Relaxed surfaces of KVN2 (Cmce)

Miller indices refer to the conventional cell with roughly a = 5.7 Å, b = 12.3 Å, c = 7.5 Å. A slab's termination, or an adsorbate's site, needn't be the most stable one. Unless it was free, the lattice is the bulk crystal's, which may come from another functional.

A (010) slab (8 K, 16 N and 8 V atoms), relaxed in r2SCAN+rVV10:
32
Lattice="5.8398 0 0 0 7.7996 0 0 0 25.3527" pbc="T T F"
K 2.92 4.327 7.904
K 0 7.372 7.904
N 1.46 1.95 8.536
N 4.38 1.95 8.536
N 0 4.595 8.651
N 2.92 7.105 8.651
V 2.92 1.071 9.057
V 0 2.829 9.057
V 0 5.021 10.4
V 2.92 6.679 10.4
N 2.92 0.629 10.804
N 0 3.27 10.804
N 1.46 5.85 11.015
N 4.38 5.85 11.015
K 0 0.539 11.697
K 2.92 3.36 11.697
K 0 4.439 13.656
K 2.92 7.26 13.656
N 1.46 1.95 14.338
N 4.38 1.95 14.338
N 2.92 4.529 14.548
N 0 7.17 14.548
V 0 1.121 14.952
V 2.92 2.779 14.952
V 2.92 4.971 16.295
V 0 6.729 16.295
N 0 0.695 16.702
N 2.92 3.205 16.702
N 1.46 5.85 16.817
N 4.38 5.85 16.817
K 2.92 0.427 17.449
K 0 3.473 17.449

A (010) slab (12 K, 24 N and 12 V atoms), relaxed in r2SCAN+rVV10 with the first 20 atoms held:
48
Lattice="5.8398 0 0 0 7.7996 0 0 0 31.2253" pbc="T T F"
K 0 0.507 11.7
K 2.92 3.392 11.7
K 0 4.407 13.653
K 2.92 7.292 13.653
N 1.46 1.95 14.367
N 4.38 1.95 14.367
N 2.92 4.539 14.524
N 0 7.16 14.524
V 0 1.109 14.964
V 2.92 2.791 14.964
V 2.92 5.009 16.262
V 0 6.691 16.262
N 0 0.639 16.702
N 2.92 3.261 16.702
N 1.46 5.85 16.858
N 4.38 5.85 16.858
K 2.92 0.507 17.573
K 0 3.392 17.573
K 2.92 4.407 19.525
K 0 7.292 19.525
K 2.92 4.327 7.904
K 0 7.372 7.904
N 1.46 1.95 8.536
N 4.38 1.95 8.536
N 0 4.595 8.651
N 2.92 7.105 8.651
V 2.92 1.071 9.057
V 0 2.829 9.057
V 0 5.021 10.4
V 2.92 6.679 10.4
N 2.92 0.629 10.804
N 0 3.27 10.804
N 1.46 5.85 11.015
N 4.38 5.85 11.015
N 1.46 1.95 20.21
N 4.38 1.95 20.21
N 0 4.529 20.421
N 2.92 7.17 20.421
V 2.92 1.121 20.825
V 0 2.779 20.825
V 0 4.971 22.168
V 2.92 6.729 22.168
N 2.92 0.695 22.574
N 0 3.205 22.574
N 1.46 5.85 22.689
N 4.38 5.85 22.689
K 0 0.427 23.321
K 2.92 3.473 23.321
